Relaxed point defects in MgCaW2N4 (P-3m1)

Each is one defect in a periodic cell, named by the atoms that it adds and removes. Nearby atoms may have rearranged, and its site needn't be the most stable one. Unless it was free, the lattice is the bulk crystal's, which may come from another functional.

W in place of one Mg atom (Ca12Mg11N48W25, charge +1, atomic moments summing to 2.7 μB), loosely relaxed in r2SCAN+rVV10:
96
Lattice="8.8625 5.1168 0 0 10.2336 0 0 0 10.9768" pbc="T T T"
W 0 0.001 0
Mg 1.493 2.586 0
Mg 4.431 2.559 0
Mg 0.001 5.118 0
Mg 2.954 5.117 0
Mg 5.877 5.117 -0.001
Mg 1.494 7.649 0
Mg 4.432 7.676 0
Mg 7.37 7.703 -0.001
Mg 2.986 10.233 0
Mg 5.909 10.235 0
Mg 7.371 12.766 0
N 0 1.713 1.34
N 2.95 1.704 1.321
N 1.477 4.269 1.326
N 4.429 4.264 1.326
N 7.379 4.262 1.34
N 0 6.828 1.321
N 2.959 6.822 1.326
N 5.914 6.82 1.323
N 1.485 9.377 1.338
N 4.436 9.378 1.326
N 7.386 9.384 1.326
N 5.905 11.938 1.326
W 1.482 0.859 2.638
W 2.951 3.413 2.621
W 5.894 3.407 2.626
W 1.477 5.973 2.621
W 4.43 5.97 2.621
W 7.375 5.977 2.639
W 2.964 8.523 2.626
W 5.909 8.53 2.621
W 8.861 8.542 2.626
W 4.429 11.087 2.621
W 7.381 11.089 2.621
W 8.861 13.637 2.638
N 2.954 1.707 3.88
N 1.476 4.269 3.879
N 4.426 4.263 3.879
N 7.378 4.262 3.884
N 2.956 6.822 3.879
N 5.906 6.825 3.882
N 8.861 6.831 3.885
N 1.483 9.378 3.884
N 4.434 9.38 3.879
N 7.386 9.386 3.879
N 5.904 11.939 3.879
N 8.861 11.939 3.88
Ca 0 0.001 5.488
Ca 1.48 2.562 5.488
Ca 4.431 2.559 5.488
Ca 0.001 5.117 5.488
Ca 2.955 5.117 5.488
Ca 5.905 5.117 5.489
Ca 1.48 7.673 5.488
Ca 4.432 7.676 5.488
Ca 7.384 7.679 5.489
Ca 2.959 10.234 5.488
Ca 5.909 10.234 5.488
Ca 7.384 12.79 5.488
N 0.002 3.412 7.096
N 2.959 3.412 7.098
N 1.478 5.966 7.097
N 4.43 5.971 7.097
N 7.381 5.973 7.093
N 0.002 8.521 7.092
N 2.958 8.527 7.095
N 5.908 8.53 7.098
N 1.485 11.089 7.092
N 4.437 11.089 7.098
N 7.388 11.083 7.097
N 5.909 13.644 7.096
W 0.004 1.714 8.338
W 1.489 9.376 8.337
W 7.38 14.493 8.338
W 1.481 4.264 8.356
W 4.435 4.266 8.356
W 0.003 6.808 8.35
W 2.956 6.821 8.355
W 5.899 6.828 8.351
W 4.435 9.382 8.355
W 7.388 9.38 8.356
W 2.969 11.945 8.351
W 5.914 11.938 8.356
N 1.484 0.856 9.637
N 7.379 5.974 9.638
N 0.002 8.522 9.636
N 0.001 3.407 9.655
N 2.958 3.414 9.65
N 5.913 3.414 9.655
N 1.478 5.968 9.651
N 4.428 5.974 9.651
N 2.951 8.531 9.653
N 5.905 8.53 9.651
N 4.435 11.088 9.651
N 7.386 11.083 9.651

One Ca vacancy (Ca22Mg23N92W46, charge -2), loosely relaxed in r2SCAN+rVV10:
183
Lattice="10.3396 7.6752 0 -1.4771 7.6752 10.9768 7.3854 -2.5584 10.9768" pbc="T T T"
N 2.963 1.712 1.31
N 4.436 4.266 1.325
N 8.861 6.822 1.292
W 1.472 0.85 2.594
W 2.955 3.407 2.619
W 5.914 3.415 2.624
W 7.394 5.973 2.605
W 10.34 5.979 2.595
W 8.871 8.524 2.595
N 8.887 6.837 3.819
N 11.794 6.838 3.818
N 10.342 9.355 3.817
N 2.943 1.699 3.87
N 5.908 1.712 3.884
N 4.439 4.262 3.884
N 7.41 4.284 3.883
N 5.94 6.83 3.885
Ca 2.783 0.001 5.487
Ca 1.393 2.408 5.489
Ca 4.404 2.545 5.489
Ca 7.395 2.595 5.488
Ca 2.944 5.08 5.489
Ca 5.935 5.13 5.488
Ca 8.946 5.268 5.488
Ca 11.73 5.269 5.488
Ca 4.472 7.666 5.489
Ca 7.557 7.674 5.489
Ca 8.949 10.082 5.489
N 4.399 0.845 7.092
N 7.377 0.861 7.086
N 2.93 3.391 7.093
N 5.9 3.414 7.093
N 8.864 3.443 7.092
N 1.476 5.962 7.092
N 4.431 5.963 7.093
N 7.396 5.976 7.107
N 13.279 5.979 7.104
N 5.937 8.516 7.092
N 7.411 11.066 7.091
N 10.34 11.067 7.106
N 10.337 5.995 7.159
N 8.885 8.512 7.159
N 11.792 8.513 7.158
W 5.9 1.707 8.349
W 8.862 1.717 8.347
W 2.956 6.821 8.35
W 4.44 9.38 8.347
W 2.946 1.702 8.372
W 1.475 4.258 8.357
W 4.425 4.26 8.353
W 7.385 4.268 8.358
W 10.339 4.272 8.371
W 13.292 4.269 8.354
W 5.912 6.822 8.358
W 8.868 6.826 8.383
W 11.808 6.827 8.381
W 14.765 6.825 8.355
W 7.392 9.376 8.371
W 10.339 9.371 8.382
W 8.865 11.934 8.355
N 7.385 0.856 9.642
N 10.343 0.856 9.642
N 1.479 5.973 9.648
N 16.251 5.971 9.643
N 2.957 8.531 9.643
N 8.865 13.647 9.644
N 4.434 0.852 9.655
N 2.952 3.415 9.659
N 5.903 3.409 9.652
N 8.858 3.408 9.657
N 11.823 3.408 9.655
N 4.428 5.967 9.652
N 7.376 5.963 9.667
N 10.338 5.963 9.686
N 13.3 5.966 9.662
N 5.903 8.525 9.657
N 8.858 8.527 9.685
N 11.819 8.528 9.685
N 7.386 11.09 9.654
N 10.339 11.092 9.663
Mg 5.906 0.001 10.97
Mg 8.867 0.004 10.967
Mg 4.426 2.558 10.979
Mg 7.382 2.557 10.977
Mg 10.343 2.559 10.976
Mg 13.299 2.559 10.974
Mg 2.952 5.117 10.979
Mg 5.903 5.113 10.982
Mg 8.858 5.113 10.987
Mg 11.819 5.115 10.984
Mg 14.772 5.118 10.97
Mg 1.481 7.68 10.968
Mg 4.431 7.675 10.977
Mg 7.381 7.671 10.985
Mg 10.338 7.673 10.992
Mg 13.292 7.674 10.983
Mg 2.96 10.238 10.971
Mg 5.91 10.233 10.975
Mg 8.862 10.233 10.982
Mg 11.813 10.234 10.984
Mg 7.389 12.791 10.969
Mg 10.339 12.792 10.972
N 7.387 -0.846 12.268
N 5.902 1.709 12.299
N 8.868 1.709 12.296
N 4.428 4.262 12.311
N 7.382 4.26 12.312
N 10.34 4.26 12.312
N 13.291 4.265 12.298
N 0.005 6.823 12.268
N 2.959 6.825 12.297
N 5.905 6.819 12.31
N 8.859 6.817 12.314
N 11.814 6.821 12.311
N 14.765 6.826 12.292
N 4.435 9.383 12.302
N 7.383 9.378 12.306
N 10.337 9.378 12.31
N 13.29 9.383 12.309
N 5.91 11.935 12.295
N 8.863 11.934 12.291
N 11.816 11.935 12.299
W 7.386 0.844 13.582
W 5.907 3.401 13.608
W 8.863 3.4 13.607
W 11.825 3.409 13.605
W 1.471 5.974 13.583
W 4.422 5.97 13.606
W 7.383 5.966 13.609
W 10.341 5.964 13.609
W 13.299 5.967 13.599
W 2.951 8.528 13.596
W 5.906 8.529 13.604
W 8.86 8.528 13.606
W 11.816 8.527 13.606
W 14.772 8.523 13.599
W 7.387 11.092 13.596
W 10.337 11.091 13.599
W 13.287 11.089 13.607
N 14.786 6.813 14.849
N 8.862 11.958 14.848
N 5.912 1.673 14.863
N 8.861 1.673 14.862
N 4.423 4.26 14.867
N 7.385 4.253 14.867
N 10.348 4.255 14.868
N 2.925 6.834 14.862
N 5.9 6.824 14.866
N 8.862 6.821 14.867
N 11.823 6.82 14.865
N 7.386 9.388 14.861
N 10.335 9.386 14.863
N 13.29 9.379 14.864
N 11.791 11.959 14.863
Ca 7.387 2.516 16.465
Ca 5.9 5.111 16.465
Ca 8.87 5.106 16.466
Ca 4.391 7.684 16.464
Ca 7.378 7.686 16.464
Ca 10.347 7.681 16.465
Ca 13.324 7.661 16.466
Ca 14.784 10.201 16.465
Ca 8.861 10.276 16.465
Ca 11.803 10.266 16.465
Ca 13.263 12.806 16.464
N 5.913 3.406 18.067
N 4.425 5.971 18.066
N 7.386 5.971 18.063
N 10.348 5.968 18.064
N 8.863 8.539 18.063
N 11.825 8.532 18.064
N 10.336 11.119 18.067
N 13.298 11.088 18.066
W 7.387 4.264 19.324
W 5.906 6.827 19.321
W 8.865 6.826 19.321
W 10.34 9.391 19.323
W 13.3 9.378 19.324
W 14.772 11.94 19.324
N 7.389 5.975 20.615
N 11.819 8.529 20.62
N 13.297 11.084 20.622
Mg 5.91 5.119 21.938
